Relaxed crystal structures

Na2Ga2S3 (C2/m), relaxed in r2SCAN:
{"group": "C2/m", "cell": {"a": 6.541, "b": 11.322, "c": 8.331, "beta": 105.02}, "sites": [["Na", "2a", 0, 0, 0], ["Na", "2d", 0, 0.5, 0.5], ["Na", "4g", 0, 0.3406, 0], ["Ga", "8j", 0.0494, 0.1677, 0.6495], ["S", "4i", 0.2424, 0, 0.763], ["S", "8j", 0.2376, 0.1731, 0.2328]]}

Na3Ga5S6 (C2/m), relaxed in r2SCAN:
{"group": "C2/m", "cell": {"a": 6.551, "b": 11.341, "c": 8.405, "beta": 105.04}, "sites": [["Na", "2a", 0, 0, 0], ["Ga", "2d", 0, 0.5, 0.5], ["Na", "4g", 0, 0.342, 0], ["Ga", "8j", 0.0489, 0.1676, 0.6489], ["S", "4i", 0.2377, 0, 0.7664], ["S", "8j", 0.2341, 0.1758, 0.2306]]}

NaGaS (Cmcm), relaxed in r2SCAN:
{"group": "Cmcm", "cell": {"a": 3.58, "b": 15.459, "c": 4.508}, "sites": [["Na", "4c", 0, 0.8251, 0.25], ["Ga", "4c", 0, 0.0351, 0.25], ["S", "4c", 0, 0.641, 0.25]]}

NaGaS (C2/m), relaxed in r2SCAN:
{"group": "C2/m", "cell": {"a": 17.992, "b": 3.56, "c": 8.345, "beta": 101.53}, "sites": [["Na", "4i", 0.2075, 0, 0.8255], ["Na", "4i", 0.1249, 0, 0.3074], ["Ga", "4i", 0.0528, 0, 0.9238], ["Ga", "4i", 0.053, 0, 0.6194], ["S", "4i", 0.6386, 0, 0.042], ["S", "4i", 0.6379, 0, 0.5761]]}

Ga6S7 (P3m1), relaxed in r2SCAN:
{"group": "P3m1", "cell": {"a": 3.601, "c": 25.432}, "sites": [["S", "1a", 0, 0, 0], ["Ga", "1b", "1/3", "2/3", 0.0406], ["S", "1b", "1/3", "2/3", 0.1269], ["Ga", "1c", "2/3", "1/3", 0.1873], ["S", "1a", 0, 0, 0.2319], ["S", "1b", "1/3", "2/3", 0.3673], ["Ga", "1a", 0, 0, 0.4088], ["Ga", "1a", 0, 0, 0.505], ["S", "1b", "1/3", "2/3", 0.547], ["S", "1c", "2/3", "1/3", 0.6833], ["Ga", "1b", "1/3", "2/3", 0.7249], ["Ga", "1b", "1/3", "2/3", 0.821], ["S", "1c", "2/3", "1/3", 0.8631]]}

Ga2S3 (Cm), relaxed in r2SCAN:
{"group": "Cm", "cell": {"a": 19.98, "b": 3.654, "c": 11.372, "beta": 126.1}, "sites": [["Ga", "2a", 0.6667, 0, 0], ["Ga", "2a", 0.3272, 0, -0.0057], ["Ga", "2a", 0.4549, 0, 0.6736], ["Ga", "2a", 0.7822, 0, 0.6703], ["Ga", "2a", 0.8709, 0, 0.3153], ["Ga", "2a", 0.5974, 0, 0.3524], ["S", "2a", 0.5333, 0, 0.9113], ["S", "2a", 0.1913, 0, 0.8988], ["S", "2a", 0.8671, 0, 0.9251], ["S", "2a", 0.971, 0, 0.5648], ["S", "2a", 0.6513, 0, 0.5863], ["S", "2a", 0.3166, 0, 0.5904], ["S", "2a", 0.4159, 0, 0.2469], ["S", "2a", 0.0754, 0, 0.225], ["S", "2a", 0.7431, 0, 0.2423]]}

Ga2S3 (Cm), relaxed in r2SCAN:
{"group": "Cm", "cell": {"a": 19.677, "b": 3.667, "c": 21.894, "beta": 102.33}, "sites": [["Ga", "2a", 0.5683, 0, 0], ["Ga", "2a", 0.2324, 0, 0.995], ["Ga", "2a", 0.7598, 0, 0.8527], ["Ga", "2a", 0.4346, 0, 0.8606], ["Ga", "2a", 0.9519, 0, 0.71], ["Ga", "2a", 0.6246, 0, 0.7166], ["Ga", "2a", 0.1439, 0, 0.5681], ["Ga", "2a", 0.8163, 0, 0.5735], ["Ga", "2a", 0.3363, 0, 0.4239], ["Ga", "2a", 1.0089, 0, 0.4329], ["Ga", "2a", 0.199, 0, 0.2859], ["Ga", "2a", 0.5277, 0, 0.2858], ["Ga", "2a", 0.7016, 0, 0.1343], ["Ga", "2a", 0.4141, 0, 0.1497], ["S", "2a", 0.4541, 0, 0.9627], ["S", "2a", 0.1169, 0, 0.9564], ["S", "2a", 0.787, 0, 0.963], ["S", "2a", 0.6461, 0, 0.8196], ["S", "2a", 0.3144, 0, 0.8201], ["S", "2a", 0.9803, 0, 0.818], ["S", "2a", 0.838, 0, 0.6764], ["S", "2a", 0.5057, 0, 0.6754], ["S", "2a", 0.1728, 0, 0.6764], ["S", "2a", 0.0298, 0, 0.5358], ["S", "2a", 0.6973, 0, 0.533], ["S", "2a", 0.3636, 0, 0.5324], ["S", "2a", 0.2226, 0, 0.3889], ["S", "2a", 0.8903, 0, 0.39], ["S", "2a", 0.5579, 0, 0.3937], ["S", "2a", 0.7438, 0, 0.2416], ["S", "2a", 0.4146, 0, 0.2507], ["S", "2a", 0.08, 0, 0.2492], ["S", "2a", 0.2628, 0, 0.1041], ["S", "2a", 0.9249, 0, 0.0959], ["S", "2a", 0.5893, 0, 0.104]]}

Ga3S4 (Pnnm), relaxed in r2SCAN:
{"group": "Pnnm", "cell": {"a": 5.389, "b": 31.594, "c": 3.673}, "sites": [["Ga", "4g", 0.0793, 0.0367, 0], ["Ga", "4g", 0.0827, 0.3939, 0], ["Ga", "4g", 0.0944, 0.2815, 0], ["S", "4g", 0.8423, 0.0991, 0], ["S", "4g", 0.8364, 0.4537, 0], ["S", "4g", 0.8476, 0.337, 0], ["S", "4g", 0.858, 0.2201, 0]]}

Ga8S9 (P-3m1), relaxed in r2SCAN:
{"group": "P-3m1", "cell": {"a": 3.6, "c": 67.058}, "sites": [["S", "2d", "1/3", "2/3", 0.0259], ["Ga", "2d", "1/3", "2/3", 0.9587], ["S", "2d", "1/3", "2/3", 0.926], ["Ga", "2d", "1/3", "2/3", 0.0971], ["S", "2c", 0, 0, 0.1139], ["S", "2d", "1/3", "2/3", 0.1655], ["Ga", "2c", 0, 0, 0.1814], ["Ga", "2c", 0, 0, 0.2178], ["S", "2d", "1/3", "2/3", 0.2337], ["S", "2c", 0, 0, 0.2856], ["Ga", "2d", "1/3", "2/3", 0.3015], ["Ga", "2d", "1/3", "2/3", 0.3379], ["S", "2c", 0, 0, 0.3538], ["S", "2d", "1/3", "2/3", 0.4058], ["Ga", "2d", "1/3", "2/3", 0.5783], ["Ga", "2d", "1/3", "2/3", 0.5419], ["S", "2d", "1/3", "2/3", 0.474]]}

Na3Ga3S4 (C2/m), relaxed in r2SCAN:
{"group": "C2/m", "cell": {"a": 28.997, "b": 3.622, "c": 8.254, "beta": 98.36}, "sites": [["Na", "2a", 0, 0, 0], ["Na", "2c", 0, 0, 0.5], ["Na", "4i", 0.2092, 0, 0.8535], ["Na", "4i", 0.2127, 0, 0.3561], ["Ga", "4i", 0.0889, 0, 0.7928], ["Ga", "4i", 0.1319, 0, 0.0741], ["Ga", "4i", 0.1308, 0, 0.553], ["S", "4i", 0.0931, 0, 0.293], ["S", "4i", 0.5357, 0, 0.7678], ["S", "4i", 0.6893, 0, 0.0996], ["S", "4i", 0.6879, 0, 0.587]]}

Ga6S7 (P-3m1), relaxed in r2SCAN:
{"group": "P-3m1", "cell": {"a": 3.601, "c": 50.931}, "sites": [["S", "2d", "1/3", "2/3", 0.0343], ["Ga", "2d", "1/3", "2/3", 0.9454], ["S", "2d", "1/3", "2/3", 0.9024], ["Ga", "2c", 0, 0, 0.128], ["S", "2d", "1/3", "2/3", 0.1501], ["S", "2d", "1/3", "2/3", 0.7821], ["Ga", "2d", "1/3", "2/3", 0.2388], ["Ga", "2d", "1/3", "2/3", 0.2868], ["S", "2d", "1/3", "2/3", 0.6923], ["S", "2d", "1/3", "2/3", 0.376], ["Ga", "2d", "1/3", "2/3", 0.6031], ["Ga", "2d", "1/3", "2/3", 0.5551], ["S", "2d", "1/3", "2/3", 0.4658]]}

Ga6S7 (P3m1), relaxed in r2SCAN:
{"group": "P3m1", "cell": {"a": 3.601, "c": 50.845}, "sites": [["S", "1a", 0, 0, 0], ["Ga", "1b", "1/3", "2/3", 0.0203], ["S", "1b", "1/3", "2/3", 0.0635], ["Ga", "1c", "2/3", "1/3", 0.0937], ["S", "1a", 0, 0, 0.116], ["S", "1b", "1/3", "2/3", 0.1838], ["Ga", "1a", 0, 0, 0.2041], ["S", "1a", 0, 0, 0.2473], ["Ga", "1c", "2/3", "1/3", 0.2775], ["S", "1b", "1/3", "2/3", 0.2998], ["S", "1a", 0, 0, 0.3675], ["Ga", "1b", "1/3", "2/3", 0.3883], ["Ga", "1b", "1/3", "2/3", 0.4363], ["S", "1a", 0, 0, 0.4574], ["S", "1b", "1/3", "2/3", 0.5256], ["Ga", "1a", 0, 0, 0.5464], ["Ga", "1a", 0, 0, 0.5945], ["S", "1b", "1/3", "2/3", 0.6155], ["S", "1a", 0, 0, 0.6838], ["Ga", "1b", "1/3", "2/3", 0.7045], ["Ga", "1b", "1/3", "2/3", 0.7526], ["S", "1a", 0, 0, 0.7737], ["S", "1b", "1/3", "2/3", 0.8419], ["Ga", "1a", 0, 0, 0.8627], ["Ga", "1a", 0, 0, 0.9107], ["S", "1b", "1/3", "2/3", 0.9318]]}

Ga6S7 (P3m1), relaxed in HSE06:
{"group": "P3m1", "cell": {"a": 3.607, "c": 27.051}, "sites": [["S", "1a", 0, 0, 0], ["Ga", "1b", "1/3", "2/3", 0.0381], ["S", "1b", "1/3", "2/3", 0.1193], ["Ga", "1c", "2/3", "1/3", 0.176], ["S", "1a", 0, 0, 0.2174], ["S", "1b", "1/3", "2/3", 0.3634], ["Ga", "1a", 0, 0, 0.4024], ["Ga", "1a", 0, 0, 0.4934], ["S", "1b", "1/3", "2/3", 0.5328], ["S", "1c", "2/3", "1/3", 0.6812], ["Ga", "1b", "1/3", "2/3", 0.7202], ["Ga", "1b", "1/3", "2/3", 0.8112], ["S", "1c", "2/3", "1/3", 0.8506]]}

Ga6S7 (P3m1), relaxed in PBEsol:
{"group": "P3m1", "cell": {"a": 3.577, "c": 25.204}, "sites": [["S", "1a", 0, 0, 0], ["Ga", "1b", "1/3", "2/3", 0.0418], ["S", "1b", "1/3", "2/3", 0.1291], ["Ga", "1c", "2/3", "1/3", 0.1891], ["S", "1a", 0, 0, 0.2347], ["S", "1b", "1/3", "2/3", 0.3664], ["Ga", "1a", 0, 0, 0.4091], ["Ga", "1a", 0, 0, 0.5058], ["S", "1b", "1/3", "2/3", 0.549], ["S", "1c", "2/3", "1/3", 0.6827], ["Ga", "1b", "1/3", "2/3", 0.7254], ["Ga", "1b", "1/3", "2/3", 0.8221], ["S", "1c", "2/3", "1/3", 0.8653]]}
